Relaxed structures from a DFT study of B on Si's site next to Zn on Si's site in Si (Fd-3m)

They can include metastable forms and reference structures, such as a clean host or a free molecule. Learned potentials proposed many of the starting structures, and made any amorphous part.

A periodic cell (BSi254Zn, net moment 1 μB), relaxed in r2SCAN:
256
Lattice="-10.8885 10.8885 10.8885 10.8885 -10.8885 10.8885 10.8885 10.8885 -10.8885" pbc="T T T"
Si 9.56 9.569 -9.525
Si 8.165 10.886 -8.164
Si 14.96 6.812 -6.806
Si 6.802 9.526 -6.804
Si 12.182 9.498 -6.849
Si 13.581 8.183 -5.468
Si 10.878 10.874 -5.457
Si 5.438 5.439 -5.44
Si 10.88 5.442 -5.444
Si 8.159 8.161 -5.442
Si 5.443 10.888 -5.444
Si 4.079 4.079 -4.076
Si 9.521 4.08 -4.08
Si 14.972 4.085 -4.083
Si 6.799 6.802 -4.08
Si 12.246 6.806 -4.089
Si 4.082 9.527 -4.081
Si 9.517 9.527 -4.083
Si 6.821 12.25 -4.101
Si 4.085 14.97 -4.086
Si 5.414 2.717 -2.69
Si 10.888 2.722 -2.722
Si 16.334 2.722 -2.72
Si 2.724 5.425 -2.7
Si 8.159 5.441 -2.718
Si 13.609 5.445 -2.725
Si 5.44 8.164 -2.719
Si 10.884 8.167 -2.727
Si 2.721 10.889 -2.722
Si 8.16 10.887 -2.72
Si 5.452 13.61 -2.732
Si 9.528 1.362 -1.36
Si 14.97 1.361 -1.36
Si 6.796 4.081 -1.355
Si 12.249 4.084 -1.361
Si 4.081 6.803 -1.356
Si 9.523 6.805 -1.362
Si 1.36 9.528 -1.36
Si 6.8 9.526 -1.359
Si 4.088 12.25 -1.366
Si 1.359 14.971 -1.36
Si 4.08 17.688 -1.365
Si 4.032 1.366 -1.319
Si 1.361 4.057 -1.329
Si 5.443 0.012 -0.001
Si 16.332 0.002 0.002
Si 8.167 2.724 0.002
Si 13.61 2.722 0.001
Si 0.002 5.438 0.006
Si 5.416 5.42 0.007
Si 10.889 5.447 -0.001
Si 2.719 8.166 0.002
Si 8.156 8.159 0
Si 0 10.889 0.001
Si 5.441 10.889 0.002
Si 10.886 10.886 -0.004
Si 2.724 13.61 -0.002
Si -0.003 16.331 0.002
Si 2.709 19.055 -0.001
Si 0.124 0.123 0.136
Si 2.598 2.598 0.136
B 1.106 1.616 1.107
Si 9.528 -1.36 1.363
Si 14.971 -1.36 1.363
Si 6.805 1.371 1.367
Si 12.248 1.36 1.364
Si 17.694 1.36 1.364
Si 4.041 4.05 1.363
Si -1.336 4.057 1.362
Si 9.529 4.088 1.362
Si 14.97 4.086 1.36
Si 1.362 6.805 1.364
Si 6.791 6.793 1.361
Si 12.251 6.809 1.359
Si 4.082 9.527 1.363
Si 9.523 9.524 1.359
Si 6.807 12.249 1.36
Si 1.361 12.25 1.364
Si 4.081 14.97 1.363
Si 1.35 17.694 1.367
Si 0.125 2.596 2.599
Si 5.429 -2.708 2.723
Si 10.888 -2.725 2.723
Si 16.331 -2.723 2.724
Si 8.165 0.004 2.722
Si 13.609 -0.003 2.727
Si 10.889 2.727 2.725
Si 16.332 2.724 2.721
Si 5.477 2.771 2.73
Si -2.705 5.427 2.725
Si 2.725 5.445 2.725
Si 13.61 5.447 2.722
Si 8.186 5.468 2.723
Si -0.002 8.167 2.721
Si 5.444 8.167 2.724
Si 10.896 8.176 2.721
Si 2.724 10.889 2.727
Si 8.167 10.889 2.722
Si -0.005 13.61 2.725
Si 5.446 13.61 2.723
Si 2.717 16.333 2.722
Si -0.049 19.021 2.73
Zn 2.739 -0.017 2.799
Si -1.322 1.358 4.034
Si 4.111 1.428 4.04
Si 1.363 4.044 4.034
Si 9.526 -4.083 4.086
Si 14.97 -4.086 4.085
Si 12.248 -1.367 4.089
Si 6.797 -1.35 4.082
Si 9.528 1.364 4.085
Si 14.972 1.362 4.083
Si -4.08 4.08 4.083
Si 6.835 4.118 4.082
Si 12.249 4.092 4.089
Si -1.359 6.801 4.083
Si 4.084 6.808 4.085
Si 9.541 6.823 4.086
Si -4.084 9.527 4.084
Si 1.36 9.527 4.083
Si 6.808 9.529 4.085
Si -1.37 12.25 4.089
Si 4.089 12.25 4.089
Si 1.357 14.971 4.085
Si -1.396 17.663 4.082
Si 5.44 -5.439 5.441
Si 10.889 -5.447 5.449
Si 8.161 -2.718 5.441
Si 5.427 0.029 5.42
Si 10.887 -0.001 5.445
Si -2.695 2.715 5.414
Si 2.736 2.732 5.432
Si 8.168 2.73 5.445
Si 13.608 2.723 5.443
Si -5.443 5.444 5.444
Si 0.006 5.416 5.414
Si 5.449 5.451 5.446
Si -2.722 8.165 5.444
Si 2.722 8.167 5.444
Si 8.171 8.172 5.449
Si -5.447 10.887 5.447
Si -0.001 10.89 5.443
Si 2.722 13.611 5.445
Si 13.61 -2.731 5.454
Si 10.891 5.459 5.455
Si 5.453 10.888 5.454
Si -2.737 13.607 5.455
Si 9.529 -6.807 6.811
Si 6.802 -4.081 6.803
Si 12.248 -4.097 6.821
Si 9.525 -1.362 6.805
Si 4.071 -1.35 6.775
Si 1.369 1.353 6.775
Si 6.804 1.364 6.799
Si 12.249 1.361 6.805
Si -1.356 4.078 6.794
Si 4.083 4.093 6.806
Si 9.53 4.089 6.808
Si -4.084 6.805 6.807
Si 1.36 6.789 6.788
Si 6.808 6.811 6.808
Si 12.249 6.825 6.824
Si -6.807 9.528 6.808
Si -1.36 9.525 6.802
Si 4.083 9.528 6.807
Si 9.531 9.531 6.813
Si -4.103 12.25 6.824
Si 1.36 12.25 6.805
Si 6.818 12.251 6.821
Si 5.434 -2.712 8.149
Si 0.007 2.714 8.15
Si 10.892 -8.17 8.181
Si 8.166 -5.444 8.168
Si 10.888 -2.724 8.169
Si 2.72 0.002 8.156
Si 8.165 0.002 8.164
Si 5.443 2.726 8.162
Si 10.888 2.722 8.166
Si -2.72 5.442 8.161
Si 13.607 5.441 8.164
Si 2.723 5.451 8.168
Si 8.169 5.451 8.17
Si -5.448 8.169 8.172
Si 0 8.158 8.156
Si 5.446 8.17 8.169
Si 10.893 8.196 8.198
Si -8.166 10.887 8.174
Si -2.72 10.891 8.164
Si 2.721 10.889 8.166
Si 8.185 10.886 8.189
Si 6.806 -6.806 9.529
Si 4.083 -4.079 9.519
Si 9.527 -4.085 9.529
Si 1.361 -1.36 9.52
Si 6.8 -1.362 9.519
Si -1.358 1.36 9.519
Si 4.082 1.361 9.52
Si 9.526 1.361 9.527
Si -4.082 4.083 9.524
Si 1.361 4.079 9.519
Si 6.805 4.087 9.526
Si -1.362 6.803 9.524
Si 4.084 6.811 9.53
Si 9.529 6.814 9.534
Si -4.078 9.53 9.524
Si 1.36 9.523 9.522
Si 6.807 9.529 9.533
Si 9.553 -9.528 9.56
Si -9.533 9.578 9.57
Si 8.172 -8.169 10.894
Si 5.444 -5.442 10.886
Si 2.722 -2.721 10.884
Si 8.164 -2.722 10.886
Si 5.442 -0.001 10.884
Si -2.72 2.721 10.885
Si 2.724 2.724 10.885
Si 8.163 2.721 10.887
Si -5.448 5.446 10.891
Si 0 5.442 10.885
Si 5.451 5.454 10.889
Si -2.725 8.17 10.891
Si 2.721 8.169 10.89
Si 8.19 8.194 10.895
Si 0 10.886 10.887
Si 6.816 -4.095 12.247
Si 4.087 -1.366 12.246
Si 9.524 -1.36 12.249
Si 1.362 1.36 12.246
Si 6.801 1.359 12.248
Si -1.361 4.083 12.247
Si 4.086 4.087 12.247
Si -4.085 6.807 12.25
Si 1.361 6.804 12.248
Si 6.817 6.819 12.25
Si -6.791 9.512 12.199
Si 9.522 4.081 12.25
Si 5.451 -2.729 13.611
Si 2.724 -0.003 13.61
Si 8.163 0 13.61
Si 0 2.721 13.611
Si 5.434 2.714 13.61
Si -2.723 5.444 13.614
Si 2.721 5.443 13.61
Si 8.142 5.424 13.611
Si 4.083 -4.083 14.972
Si 1.364 -1.356 14.973
Si -1.36 1.361 14.972
Si 4.078 1.357 14.973
Si -4.084 4.084 14.975
Si 1.361 4.082 14.972
Si 6.787 4.069 14.974
Si 2.723 -2.72 16.336
Si 0.001 0.002 16.336
Si -2.72 2.721 16.337
Si 2.719 2.72 16.336
Si 1.362 1.36 17.7

A periodic cell (BSi254Zn, charge -1), relaxed in r2SCAN:
256
Lattice="-10.8885 10.8885 10.8885 10.8885 -10.8885 10.8885 10.8885 10.8885 -10.8885" pbc="T T T"
Si 9.525 9.528 -9.527
Si 10.882 8.162 -8.164
Si 12.246 9.524 -6.802
Si 8.153 8.165 -5.454
Si 10.883 5.443 -5.444
Si 5.447 10.89 -5.439
Si 5.437 16.316 -5.423
Si 14.967 4.084 -4.082
Si 6.8 6.801 -4.087
Si 12.243 6.804 -4.08
Si 4.081 9.528 -4.082
Si 9.511 9.524 -4.096
Si 6.814 12.247 -4.07
Si 4.085 14.958 -4.068
Si 10.883 2.722 -2.723
Si 16.333 2.73 -2.718
Si 8.161 5.442 -2.724
Si 13.611 5.449 -2.717
Si 5.443 8.165 -2.723
Si 10.866 8.172 -2.738
Si 8.182 10.888 -2.706
Si 5.444 13.601 -2.71
Si 14.97 1.365 -1.36
Si 6.799 4.079 -1.365
Si 12.243 4.086 -1.361
Si 4.081 6.797 -1.369
Si 9.524 6.801 -1.365
Si 6.806 9.526 -1.36
Si 12.227 9.507 -1.373
Si 4.081 12.244 -1.354
Si 14.933 6.83 -1.336
Si -0.002 0.001 0
Si 10.882 0.002 -0.004
Si 16.337 0.003 -0.005
Si 2.72 2.722 0
Si 8.153 2.712 -0.001
Si 13.609 2.729 0.001
Si 5.443 5.442 -0.001
Si 10.866 5.428 0.006
Si 2.718 8.161 -0.005
Si 8.167 8.164 -0.001
Si 13.545 8.184 0.018
Si 5.444 10.885 0.004
Si 2.719 13.616 -0.004
Si 0.008 16.345 -0.001
Si 12.227 6.794 1.341
Si 4.086 -1.365 1.363
Si 9.526 -1.361 1.362
Si 14.974 -1.36 1.358
Si 1.362 1.359 1.363
Si 6.797 1.355 1.362
Si 12.246 1.364 1.358
Si 17.692 1.365 1.362
Si -1.363 4.084 1.365
Si 4.081 4.084 1.362
Si 9.511 4.07 1.358
Si 14.967 4.094 1.365
Si 1.355 6.805 1.361
Si 6.806 6.806 1.36
Si 4.08 9.524 1.358
Si 9.532 9.524 1.358
Si 6.806 12.249 1.364
Si 1.356 12.252 1.358
Si -1.349 14.986 1.358
Si 4.081 14.972 1.362
Si 1.365 17.701 1.362
Si 10.887 -2.722 2.724
Si 2.724 -0.003 2.726
Si 8.164 0 2.724
Si 13.612 0.003 2.72
Si 19.053 0.002 2.722
Si -0.001 2.721 2.723
Si 5.447 2.727 2.725
Si 10.887 2.726 2.723
Si 16.331 2.728 2.723
Si 2.719 5.445 2.722
Si 8.182 5.46 2.722
Si 13.61 5.464 2.721
Si -0.008 8.167 2.722
Si 5.444 8.17 2.719
Si 10.931 8.207 2.716
Si 2.718 10.886 2.72
Si 8.17 10.886 2.72
Si -0.005 13.61 2.723
Si 5.443 13.611 2.723
Si 2.721 16.334 2.724
Si 4.082 -4.083 4.088
Si 9.525 -4.084 4.087
Si 6.804 -1.361 4.088
Si 12.25 -1.36 4.082
Si 17.685 -1.361 4.078
Si -1.361 1.36 4.086
Si 4.085 1.363 4.087
Si 9.527 1.363 4.083
Si 14.974 1.364 4.086
Si -4.084 4.086 4.089
Si 1.36 4.082 4.086
Si 6.814 4.096 4.081
Si 12.255 4.092 4.077
Si -1.365 6.804 4.089
Si 4.081 6.812 4.078
Si 9.557 6.836 4.075
Si -4.073 9.507 4.105
Si 1.356 9.524 4.086
Si 6.806 9.53 4.083
Si -1.371 12.243 4.077
Si 4.08 12.248 4.081
Si 1.357 14.97 4.083
Si -1.375 17.683 4.081
Si 13.608 -2.722 5.445
Si -0.001 0 5.448
Si 10.888 0 5.444
Si -2.722 2.722 5.448
Si 2.72 2.722 5.448
Si 8.166 2.726 5.444
Si 13.609 2.725 5.444
Si -0.001 5.443 5.448
Si 5.444 5.456 5.435
Si 10.893 5.454 5.439
Si 8.171 8.167 5.439
Si -0.005 10.889 5.445
Si 5.443 10.889 5.445
Si -2.733 13.605 5.439
Si 2.721 13.61 5.444
Si 5.444 -5.441 5.452
Si 2.721 -2.722 5.451
Si 8.161 -2.724 5.452
Si 5.442 0 5.451
Si -2.707 8.172 5.465
Si 2.718 8.162 5.45
Si 9.524 -6.803 6.808
Si 6.792 -4.072 6.823
Si 12.245 -4.084 6.807
Si 4.079 -1.358 6.816
Si 9.525 -1.358 6.806
Si 1.366 1.354 6.815
Si 6.805 1.366 6.808
Si 12.249 1.363 6.804
Si -1.358 4.078 6.813
Si 4.085 4.098 6.792
Si 9.531 4.091 6.801
Si -4.08 6.801 6.807
Si 1.362 6.795 6.818
Si 6.808 6.809 6.802
Si 12.257 6.836 6.774
Si -1.349 9.524 6.821
Si 4.081 9.528 6.806
Si 9.546 9.526 6.786
Si -4.116 12.241 6.775
Si 1.357 12.249 6.804
Si 6.805 12.252 6.807
Si -1.37 14.967 6.801
Si 13.61 5.46 8.149
Si -2.739 10.888 8.15
Si 13.607 -5.458 8.153
Si 8.16 -5.439 8.172
Si 5.431 -2.71 8.196
Si 10.88 -2.724 8.17
Si 2.722 -0.002 8.186
Si 8.16 -0.002 8.171
Si 13.607 0 8.168
Si 0.005 2.716 8.176
Si 5.437 2.743 8.15
Si 10.887 2.726 8.165
Si -2.721 5.442 8.17
Si 2.721 5.427 8.183
Si 8.167 5.448 8.165
Si -5.443 8.164 8.165
Si 0.008 8.165 8.179
Si 5.444 8.166 8.165
Si 10.893 8.167 8.161
Si 2.721 10.89 8.168
Si 8.178 10.89 8.153
Si -5.447 13.605 8.161
Si 9.525 -9.525 9.527
Si 6.792 -6.788 9.539
Si 12.245 -6.804 9.527
Si 9.509 -4.072 9.539
Si 12.244 -1.361 9.528
Si 4.102 1.382 9.516
Si 9.524 1.366 9.527
Si -4.08 4.079 9.532
Si 6.808 4.085 9.524
Si 12.25 4.096 9.517
Si -6.805 6.806 9.525
Si -1.358 6.801 9.532
Si 4.083 6.803 9.529
Si 9.53 6.809 9.524
Si -4.085 9.526 9.526
Si 1.365 9.528 9.535
Si 6.812 9.528 9.52
Si -6.81 12.249 9.526
Si -1.375 12.247 9.518
Si 6.78 -1.324 9.552
Si -1.331 1.352 9.559
Si 1.368 4.052 9.559
Si 8.161 -8.159 10.887
Si 5.431 -5.415 10.901
Si 10.879 -5.441 10.888
Si 8.136 -2.71 10.901
Si 0.042 -0.007 10.93
Si 10.881 0 10.89
Si 5.426 0.064 10.906
Si -2.717 2.717 10.89
Si 2.727 2.678 10.929
Si 8.181 2.743 10.895
Si -5.444 5.442 10.888
Si 0.004 5.438 10.89
Si 5.445 5.442 10.887
Si -8.164 8.169 10.888
Si -2.722 8.165 10.889
Si 2.724 8.165 10.892
Si 8.167 8.166 10.888
Si -5.449 10.885 10.888
Zn 4.169 -1.448 12.162
Si 6.816 1.382 12.23
Si -1.343 4.063 12.249
Si 4.085 4.077 12.247
Si 6.803 6.803 12.248
Si 6.78 -4.059 12.287
Si 9.516 -1.358 12.253
Si -4.076 6.797 12.25
Si 1.361 6.803 12.253
Si 1.488 1.233 12.37
Si 8.16 -5.44 13.609
Si 8.145 -0.001 13.61
Si 0.029 2.692 13.607
Si 5.402 2.678 13.604
Si -2.71 5.431 13.612
Si 2.724 5.439 13.608
Si 8.149 5.427 13.61
Si -5.44 8.16 13.614
Si 5.44 8.165 13.608
Si 5.425 -2.704 13.674
B 2.45 0.271 13.882
Si 1.488 -1.24 14.844
Si 3.962 1.233 14.844
Si 4.102 -4.095 14.993
Si -1.353 1.357 14.969
Si -4.084 4.084 14.975
Si 1.363 4.073 14.969
Si 6.773 4.052 14.963
Si 4.079 6.803 14.971
Si 2.727 -2.681 16.289
Si 0.028 -0.004 16.304
Si 5.402 -0.007 16.29
Si -2.72 2.721 16.332
Si 2.725 2.692 16.303
Si 0 5.44 16.332
Si 5.442 5.438 16.328
Si 4.085 -1.364 17.688
Si 1.363 1.357 17.684
Si 4.083 4.063 17.674
Si 2.724 -0.003 19.05
Si 0 2.721 19.052
Si 1.361 -1.358 20.414

A periodic cell (BSi254Zn, charge -2, net moment 1 μB), relaxed in r2SCAN:
256
Lattice="-10.8885 10.8885 10.8885 10.8885 -10.8885 10.8885 10.8885 10.8885 -10.8885" pbc="T T T"
Si 9.527 9.528 -9.528
Si 10.883 8.162 -8.164
Si 8.165 10.89 -8.167
Si 12.247 9.524 -6.801
Si 8.155 8.166 -5.451
Si 10.885 5.443 -5.443
Si 5.448 10.891 -5.439
Si 5.435 16.322 -5.431
Si 14.965 4.091 -4.075
Si 6.8 6.799 -4.089
Si 12.244 6.804 -4.078
Si 4.082 9.526 -4.083
Si 9.515 9.523 -4.092
Si 6.816 12.247 -4.07
Si 4.087 14.963 -4.071
Si 10.885 2.723 -2.723
Si 16.335 2.731 -2.719
Si 8.164 5.443 -2.723
Si 13.616 5.46 -2.706
Si 5.445 8.165 -2.723
Si 10.875 8.174 -2.733
Si 2.72 10.888 -2.721
Si 8.185 10.89 -2.704
Si 5.444 13.603 -2.711
Si 14.971 1.366 -1.36
Si 6.8 4.078 -1.367
Si 12.244 4.088 -1.362
Si 4.081 6.799 -1.367
Si 9.528 6.801 -1.365
Si 6.81 9.525 -1.359
Si 12.24 9.497 -1.357
Si 4.083 12.244 -1.354
Si 10.883 0.002 -0.004
Si 16.336 0.002 -0.003
Si 2.721 2.722 -0.003
Si 8.155 2.715 0
Si 13.611 2.731 0.001
Si 5.445 5.443 -0.001
Si 10.875 5.433 0.008
Si 2.72 8.163 -0.003
Si 8.175 8.168 0.002
Si 5.447 10.886 0.004
Si 2.719 13.616 -0.004
Si 0.007 16.343 0
Si 12.24 6.809 1.331
Si 4.084 -1.363 1.362
Si 9.527 -1.362 1.362
Si 14.973 -1.361 1.36
Si 1.36 1.361 1.362
Si 6.798 1.355 1.361
Si 12.247 1.365 1.358
Si 17.693 1.366 1.361
Si -1.369 4.091 1.367
Si 4.082 4.083 1.36
Si 9.515 4.074 1.357
Si 14.968 4.098 1.365
Si 1.355 6.806 1.361
Si 6.81 6.807 1.359
Si 4.082 9.526 1.36
Si 9.546 9.525 1.359
Si 6.812 12.247 1.365
Si 1.356 12.251 1.358
Si -1.353 14.983 1.357
Si 4.084 14.972 1.362
Si 1.366 17.7 1.361
Si 5.447 -2.726 2.724
Si 10.888 -2.725 2.723
Si 2.722 -0.001 2.725
Si 8.165 -0.001 2.724
Si 13.611 0.002 2.722
Si -0.003 2.725 2.721
Si 5.448 2.727 2.725
Si 10.889 2.728 2.723
Si 16.331 2.731 2.721
Si 2.72 5.445 2.722
Si 8.185 5.462 2.724
Si 13.612 5.473 2.72
Si -0.009 8.167 2.721
Si 5.447 8.17 2.72
Si 10.948 8.21 2.721
Si 2.719 10.888 2.722
Si 8.181 10.886 2.72
Si -0.006 13.609 2.723
Si 5.447 13.61 2.723
Si 2.722 16.333 2.724
Si 4.083 -4.083 4.089
Si 9.526 -4.086 4.088
Si 6.804 -1.361 4.089
Si 12.249 -1.361 4.084
Si 17.687 -1.362 4.078
Si -1.359 1.36 4.087
Si 4.086 1.363 4.088
Si 9.529 1.364 4.083
Si 14.974 1.365 4.085
Si -4.083 4.088 4.088
Si 1.361 4.081 4.087
Si 6.816 4.096 4.081
Si 12.258 4.097 4.074
Si -1.366 6.804 4.088
Si 4.083 6.812 4.078
Si 9.564 6.841 4.071
Si -4.087 9.497 4.093
Si 1.356 9.524 4.085
Si 6.812 9.532 4.081
Si -1.375 12.24 4.074
Si 4.082 12.25 4.084
Si 1.357 14.969 4.083
Si -1.375 17.683 4.081
Si 13.609 -2.725 5.444
Si 10.885 -0.001 5.447
Si -2.721 2.723 5.447
Si 8.167 2.725 5.445
Si 13.61 2.728 5.443
Si -0.002 5.443 5.447
Si 5.444 5.455 5.437
Si 10.894 5.456 5.438
Si 2.719 8.162 5.45
Si 8.176 8.169 5.44
Si -0.006 10.889 5.443
Si 5.447 10.889 5.444
Si -2.734 13.604 5.438
Si 2.723 13.613 5.447
Si 5.446 -5.441 5.453
Si 2.723 -2.721 5.453
Si 8.163 -2.725 5.453
Si 0.001 0 5.45
Si 5.443 -0.001 5.453
Si 2.721 2.721 5.45
Si -2.712 8.174 5.457
Si 9.525 -6.804 6.807
Si 6.792 -4.071 6.825
Si 12.244 -4.086 6.806
Si 4.079 -1.358 6.821
Si 9.519 -1.355 6.813
Si 1.37 1.352 6.819
Si 6.806 1.366 6.81
Si 12.25 1.364 6.803
Si -1.356 4.077 6.814
Si 4.087 4.095 6.797
Si 9.533 4.092 6.8
Si -4.08 6.801 6.805
Si 1.363 6.794 6.818
Si 6.811 6.81 6.8
Si 12.262 6.841 6.769
Si -1.353 9.523 6.817
Si 4.084 9.528 6.806
Si 9.548 9.535 6.784
Si -4.12 12.237 6.769
Si 1.357 12.249 6.803
Si 6.808 12.255 6.806
Si -1.37 14.966 6.8
Si 13.608 5.462 8.147
Si -2.741 10.89 8.147
Si 13.61 -5.456 8.155
Si 8.162 -5.44 8.171
Si 5.433 -2.711 8.2
Si 10.879 -2.725 8.17
Si 2.724 -0.002 8.195
Si 8.15 -0.006 8.183
Si 0.006 2.716 8.178
Si 5.436 2.735 8.156
Si 10.887 2.725 8.165
Si -2.722 5.443 8.169
Si 2.72 5.425 8.185
Si 8.167 5.446 8.165
Si -5.446 8.168 8.158
Si 0.007 8.166 8.177
Si 5.445 8.165 8.166
Si 10.892 8.169 8.156
Si 2.722 10.89 8.167
Si 8.178 10.888 8.155
Si -5.448 13.606 8.156
Si 9.526 -9.522 9.525
Si 6.792 -6.786 9.54
Si 12.244 -6.805 9.525
Si 9.508 -4.071 9.54
Si 12.244 -1.361 9.528
Si 4.113 1.37 9.531
Si 9.522 1.366 9.527
Si -4.077 4.078 9.533
Si 6.809 4.082 9.524
Si 12.251 4.096 9.517
Si -6.803 6.807 9.523
Si -1.356 6.799 9.533
Si 4.085 6.8 9.53
Si 9.532 6.81 9.521
Si -4.086 9.525 9.523
Si 1.366 9.527 9.534
Si 6.811 9.529 9.521
Si -6.81 12.247 9.52
Si -1.375 12.247 9.517
Si 4.042 -4.041 9.57
Si 6.762 -1.32 9.57
Si -1.325 1.348 9.563
Si 1.373 4.046 9.563
Si 10.888 -10.888 10.886
Si 8.163 -8.158 10.886
Si 5.433 -5.411 10.9
Si 10.879 -5.441 10.886
Si 2.704 -2.664 10.947
Si 8.132 -2.711 10.9
Si 0.06 -0.001 10.932
Si 5.385 0.018 10.947
Si 10.879 -0.001 10.89
Si -2.712 2.718 10.892
Si 2.723 2.662 10.932
Si 8.177 2.735 10.897
Si -5.443 5.443 10.887
Si 0.004 5.434 10.892
Si 5.442 5.435 10.89
Si -8.164 8.17 10.885
Si -2.722 8.165 10.887
Si 2.724 8.163 10.893
Si 8.167 8.165 10.887
Si -5.449 10.886 10.885
Si 6.801 1.37 12.22
Si 4.085 4.064 12.247
Si 6.803 6.8 12.247
Si 6.762 -4.041 12.291
Si 9.512 -1.358 12.253
Si -1.34 4.062 12.258
Si -4.077 6.799 12.251
Si 1.363 6.798 12.254
Zn 3.954 -1.232 12.379
Si 1.508 1.214 12.391
Si 8.15 -5.428 13.605
Si 5.385 -2.664 13.629
Si 8.137 -0.002 13.608
Si 0.043 2.679 13.588
Si 5.4 2.662 13.61
Si -2.711 5.432 13.611
Si 2.724 5.429 13.609
Si 8.148 5.425 13.612
Si 5.44 8.163 13.608
B 2.572 0.149 13.759
Si 1.508 -1.22 14.824
Si 3.941 1.214 14.824
Si 4.113 -4.08 14.981
Si -1.339 1.358 14.969
Si 6.769 4.046 14.959
Si -4.081 4.084 14.977
Si 1.364 4.061 14.969
Si 4.078 6.798 14.969
Si 2.723 -2.678 16.272
Si 0.043 -0.023 16.29
Si 5.4 -0.001 16.272
Si -2.713 2.717 16.328
Si 2.745 2.679 16.289
Si 0.005 5.434 16.328
Si 5.441 5.434 16.328
Si 4.085 -1.364 17.675
Si 1.364 1.358 17.671
Si 4.075 4.061 17.672
Si 2.724 -0.002 19.04
Si 0.005 2.717 19.045
Si 1.363 -1.357 20.409
